Relaxed structures: I-43m Pd16S7(110) on Fm-3m Cu(100)

1 cell of Pd16S7(110) on 9 of Cu(100), with [1-11] along [011]; the film is strained by +3.5% and −2.4% in the plane and −0.5% along its normal. The learned potential PET-MAD placed the film on the substrate, for up to three pairs of terminations. DFT then relaxed up to 6 Å on each side of the interface, with the rest of the substrate held and the rest of the film rigid, and the same atoms of each slab alone.

The interface (63 Cu, 32 Pd and 14 S atoms), relaxed in r2SCAN+rVV10:
109
Lattice="-7.5718 0 0 -2.5239 -7.5718 0 0 0 38.4" pbc="T T F"
Cu -7.572 -5.049 7.587
Cu -5.048 -5.049 7.587
Cu -2.524 -5.049 7.587
Cu -7.572 -2.525 7.587
Cu -5.048 -2.525 7.587
Cu -2.524 -2.525 7.587
Cu -5.048 -0.001 7.587
Cu -2.524 -0.001 7.587
Cu 0 -0.001 7.587
Cu -8.834 -6.311 9.305
Cu -6.311 -6.311 9.305
Cu -3.787 -6.311 9.305
Cu -6.311 -3.787 9.305
Cu -3.787 -3.787 9.305
Cu -1.263 -3.787 9.305
Cu -6.311 -1.263 9.305
Cu -3.787 -1.263 9.305
Cu -1.263 -1.263 9.305
Cu -7.571 -7.571 11.083
Cu -5.047 -7.571 11.083
Cu -2.523 -7.571 11.083
Cu -7.571 -5.047 11.083
Cu -5.047 -5.047 11.083
Cu -2.523 -5.047 11.083
Cu -7.571 -2.523 11.083
Cu -5.047 -2.523 11.083
Cu -2.523 -2.523 11.083
Cu -8.834 -6.31 12.836
Cu -6.31 -6.31 12.836
Cu -3.786 -6.31 12.836
Cu -6.31 -3.786 12.836
Cu -3.786 -3.786 12.836
Cu -1.262 -3.786 12.836
Cu -6.31 -1.262 12.836
Cu -3.786 -1.262 12.836
Cu -1.262 -1.262 12.836
Cu -7.562 -7.567 14.613
Cu -5.05 -7.565 14.619
Cu -2.524 -5.056 14.622
Cu -7.56 -5.049 14.629
Cu -5.052 -5.046 14.624
Cu -7.574 -2.528 14.613
Cu -5.051 -2.526 14.607
Cu -2.532 -2.523 14.603
Cu -7.571 -0.005 14.61
Cu -8.806 -6.337 16.381
Cu -6.286 -6.303 16.438
Cu -3.797 -6.324 16.398
Cu -6.314 -3.766 16.422
Cu -3.801 -3.764 16.389
Cu -1.273 -3.771 16.37
Cu -6.302 -1.276 16.381
Cu -3.777 -1.263 16.395
Cu -1.29 -1.271 16.38
Cu -2.504 -5.067 18.025
Cu -7.611 -5.024 18.129
Cu -7.689 -2.477 18.144
Cu -7.514 -0.053 18.118
Cu -7.592 -7.564 18.17
Cu -5.013 -4.976 18.194
Cu -5.057 -2.472 18.166
Cu -2.448 -0.039 18.18
Cu -2.55 -2.617 18.261
Pd -3.506 -6.283 19.921
Pd -6.382 -6.266 19.972
Pd -6.442 -3.535 19.979
S -3.725 -1.143 19.96
Pd -1.439 -4.236 20.16
Pd -1.44 -1.401 20.459
Pd -3.925 -3.346 20.741
S -6.848 -1.553 21.108
Pd -8.97 -6.915 21.548
S -4.685 -5.348 21.613
Pd -3.954 -0.454 22.249
Pd -6.828 -4.929 22.264
S -9.038 -4.753 22.414
Pd -5.662 -2.503 22.828
Pd -3.932 -7.102 22.874
Pd -2.334 -2.585 22.881
S -6.823 -7.309 24.385
S -4.252 -3.499 24.375
Pd -6.481 -0.366 24.418
Pd -5.552 -5.414 24.511
Pd -2.404 -5.32 24.455
Pd -7.716 -3.488 24.508
S -1.047 -1.198 24.457
Pd -2.47 -2.657 25.856
Pd -3.966 -6.999 25.99
Pd -5.6 -2.632 25.976
S -8.698 -4.746 26.43
Pd -3.958 -0.408 26.54
Pd -8.981 -6.983 27.096
Pd -6.539 -5.153 27.073
S -4.356 -5.48 27.605
S -6.775 -1.646 27.616
Pd -3.969 -3.276 28.024
Pd -1.394 -1.343 28.006
Pd -1.497 -4.007 28.638
S -3.555 -1.101 28.67
Pd -6.494 -3.304 29.221
Pd -3.037 -6.31 29.266
Pd -7.7 -6.148 29.441
Pd -5.322 -7.19 30.266
Pd -5.122 -1.278 30.335
Pd -4.051 -3.952 30.595
Pd -0.656 -1.397 30.588
S -6.093 -5.02 30.772
S -1.88 -3.307 30.785
S -9.247 -7.236 30.88

The strained slab of I-43m Pd16S7(110) alone (32 Pd and 14 S atoms), relaxed in r2SCAN+rVV10:
46
Lattice="-7.5718 0 0 -2.5239 -7.5718 0 0 0 25.6" pbc="T T F"
Pd -6.114 -6.271 7.232
Pd -3.112 -6.535 7.362
Pd -6.51 -3.43 7.443
S -3.635 -1.048 7.45
Pd -1.463 -4.287 7.876
Pd -3.946 -3.239 8.119
Pd -1.473 -1.414 8.118
S -6.857 -1.48 8.504
S -4.533 -5.359 8.553
Pd -8.854 -6.932 9.264
Pd -6.577 -5.04 9.589
Pd -3.894 -0.469 9.707
S -8.776 -4.742 10.043
Pd -3.982 -6.956 10.186
Pd -5.661 -2.477 10.204
Pd -2.389 -2.687 10.367
S -6.84 -7.338 11.834
S -4.298 -3.523 11.784
S -1.113 -1.097 11.804
Pd -2.475 -5.326 11.899
Pd -7.709 -3.539 11.86
Pd -6.503 -0.395 11.888
Pd -5.581 -5.428 11.961
Pd -2.49 -2.673 13.291
Pd -3.986 -7.015 13.425
Pd -5.62 -2.648 13.411
S -8.719 -4.762 13.865
Pd -3.978 -0.423 13.974
Pd -9.001 -6.999 14.53
Pd -6.559 -5.169 14.508
S -4.377 -5.495 15.04
S -6.795 -1.662 15.051
Pd -1.414 -1.359 15.441
Pd -3.989 -3.292 15.458
Pd -1.518 -4.023 16.073
S -3.575 -1.117 16.105
Pd -3.058 -6.326 16.701
Pd -6.514 -3.32 16.656
Pd -7.721 -6.164 16.875
Pd -5.343 -7.206 17.701
Pd -5.142 -1.294 17.769
Pd -4.071 -3.968 18.029
Pd -0.676 -1.413 18.022
S -6.113 -5.036 18.207
S -1.901 -3.323 18.219
S -9.267 -7.252 18.314

The interface (63 Cu, 32 Pd and 14 S atoms), relaxed in r2SCAN+rVV10:
109
Lattice="-7.5718 0 0 -2.5239 -7.5718 0 0 0 38.4" pbc="T T F"
Cu -7.572 -5.049 7.48
Cu -5.048 -5.049 7.48
Cu -2.524 -5.049 7.48
Cu -7.572 -2.525 7.48
Cu -5.048 -2.525 7.48
Cu -2.524 -2.525 7.48
Cu -5.048 -0.001 7.48
Cu -2.524 -0.001 7.48
Cu 0 -0.001 7.48
Cu -8.834 -6.311 9.198
Cu -6.311 -6.311 9.198
Cu -3.787 -6.311 9.198
Cu -6.311 -3.787 9.198
Cu -3.787 -3.787 9.198
Cu -1.263 -3.787 9.198
Cu -6.311 -1.263 9.198
Cu -3.787 -1.263 9.198
Cu -1.263 -1.263 9.198
Cu -7.571 -7.571 10.976
Cu -5.047 -7.571 10.976
Cu -2.523 -7.571 10.976
Cu -7.571 -5.047 10.976
Cu -5.047 -5.047 10.976
Cu -2.523 -5.047 10.976
Cu -7.571 -2.523 10.976
Cu -5.047 -2.523 10.976
Cu -2.523 -2.523 10.976
Cu -8.834 -6.31 12.73
Cu -6.31 -6.31 12.73
Cu -3.786 -6.31 12.73
Cu -6.31 -3.786 12.73
Cu -3.786 -3.786 12.73
Cu -1.262 -3.786 12.73
Cu -6.31 -1.262 12.73
Cu -3.786 -1.262 12.73
Cu -1.262 -1.262 12.73
Cu -7.579 -7.567 14.507
Cu -5.048 -7.566 14.513
Cu -2.522 -7.566 14.502
Cu -7.569 -5.054 14.502
Cu -5.052 -5.055 14.508
Cu -2.513 -5.065 14.516
Cu -7.568 -2.523 14.51
Cu -5.059 -2.521 14.498
Cu -2.514 -2.517 14.505
Cu -3.78 -3.794 16.216
Cu -3.802 -1.242 16.248
Cu -8.814 -6.329 16.329
Cu -6.325 -6.291 16.309
Cu -3.784 -6.343 16.308
Cu -8.797 -3.809 16.271
Cu -6.325 -3.793 16.285
Cu -6.338 -1.233 16.306
Cu -1.24 -1.246 16.288
Cu -2.497 -5.02 17.944
Cu -2.549 -2.53 17.941
Cu -5.032 -4.981 17.988
Cu -7.567 -2.555 18.021
Cu -5.015 -2.52 17.96
Cu -2.562 -0.065 18.04
Cu -5.063 -0.036 18.066
Cu -2.595 -7.552 18.296
Cu -7.512 -5.06 18.273
S -2.832 -5.711 19.999
Pd -1.581 -3.623 20
Pd -6.081 -3.543 20.023
Pd -3.736 -1.611 20.003
Pd -5.077 -6.217 20.144
S -7.738 -1.682 20.074
S -7.272 -6.938 20.157
Pd -5.983 -0.93 21.547
Pd -1.647 -0.835 21.608
Pd -7.557 -5.204 21.669
S -4.667 -2.987 21.952
Pd -2.478 -6.196 22.205
Pd -2.509 -3.346 22.649
Pd -4.987 -5.192 22.667
S -5.391 -7.392 23.211
S -7.928 -3.598 23.244
Pd -7.565 -7.107 23.742
Pd -7.539 -1.393 23.75
Pd -5.003 -2.389 24.184
S -9.729 -6.745 24.409
Pd -6.644 -4.629 24.793
Pd -2.487 -1.428 24.785
Pd -3.507 -4.657 24.91
Pd -6.653 -7.439 26.343
Pd -8.692 -5.598 26.319
Pd -7.544 -2.452 26.315
Pd -3.483 -7.385 26.351
S -5.274 -5.58 26.385
S -2.185 -3.095 26.393
S -5.372 -1.786 26.357
Pd -3.448 -4.744 27.842
Pd -6.697 -4.588 27.935
Pd -2.505 -1.388 28.012
S -9.662 -6.735 28.183
Pd -4.935 -2.51 28.458
Pd -7.446 -1.391 28.806
Pd -7.528 -7.15 28.904
S -7.938 -3.531 29.551
S -5.401 -7.426 29.733
Pd -2.541 -3.368 30.032
Pd -4.994 -5.221 30.078
Pd -2.465 -6.257 30.353
S -4.715 -3.001 30.741
Pd -7.559 -5.266 30.878
Pd -5.93 -1.015 30.981
Pd -1.404 -0.99 30.964

The strained slab of I-43m Pd16S7(110) alone (32 Pd and 14 S atoms), relaxed in r2SCAN+rVV10:
46
Lattice="-7.5718 0 0 -2.5239 -7.5718 0 0 0 25.6" pbc="T T F"
S -8.043 -1.618 6.891
S -6.98 -6.82 7.214
S -2.72 -5.457 7.299
Pd -4.915 -5.939 7.541
Pd -9.153 -7.475 7.609
Pd -1.629 -3.497 7.609
Pd -6.583 -2.654 8.341
Pd -4.235 -1.143 8.462
Pd -1.578 -0.747 8.724
Pd -7.472 -5.252 8.887
S -4.683 -3.156 9.533
Pd -2.522 -5.948 9.618
Pd -5.035 -5.365 10.131
Pd -2.439 -3.287 10.142
S -5.362 -7.567 10.476
S -7.85 -3.663 10.534
Pd -7.543 -7.177 11.024
Pd -7.515 -1.415 11
S -9.704 -6.767 11.744
Pd -5.014 -2.435 11.652
Pd -6.645 -4.631 12.181
Pd -2.488 -1.43 12.174
Pd -3.508 -4.659 12.299
Pd -6.653 -7.441 13.732
Pd -3.483 -7.388 13.74
Pd -8.692 -5.6 13.707
Pd -7.544 -2.454 13.703
S -5.373 -1.788 13.746
S -5.274 -5.582 13.774
S -2.185 -3.098 13.781
Pd -3.449 -4.746 15.231
Pd -6.697 -4.591 15.323
Pd -2.505 -1.39 15.401
S -9.662 -6.737 15.572
Pd -4.935 -2.513 15.847
Pd -7.447 -1.393 16.194
Pd -7.528 -7.153 16.292
S -7.938 -3.534 16.94
S -5.401 -7.429 17.121
Pd -2.542 -3.371 17.421
Pd -4.994 -5.223 17.467
Pd -2.466 -6.259 17.741
S -4.715 -3.003 18.129
Pd -7.559 -5.268 18.267
Pd -5.931 -1.018 18.369
Pd -1.404 -0.992 18.352
